Relaxed structures from a DFT study of gaseous GeCl2Br; name: bromodichlorogermyl radical

They can include metastable forms and fragments. An ion may have rearranged or come apart. Learned potentials proposed many of the starting structures.

The neutral form of GeCl2Br (1 Br, 2 Cl and 1 Ge atoms, doublet), relaxed in ωB97X-D3(BJ):
4
pbc="F F F"
Ge -0.461 -0.02 -0.341
Cl 1.128 -1.139 -1.24
Cl 0.19 2.013 -0.174
Br -0.857 -0.854 1.755

The cation of GeCl2Br (1 Br, 2 Cl and 1 Ge atoms, charge +1, singlet), relaxed in ωB97X-D3(BJ):
4
pbc="F F F"
Ge 0.008 0.008 -0.017
Cl 0.902 -1.161 -1.434
Cl -0.13 2.016 -0.367
Br -0.78 -0.863 1.818

The anion of GeCl2Br (1 Br, 2 Cl and 1 Ge atoms, charge -1, singlet), relaxed in ωB97X-D3(BJ):
4
pbc="F F F"
Ge -0.563 -0.128 0.665
Cl 0.824 -1.834 0.048
Cl 1.046 1.478 0.882
Br -1.306 0.485 -1.595
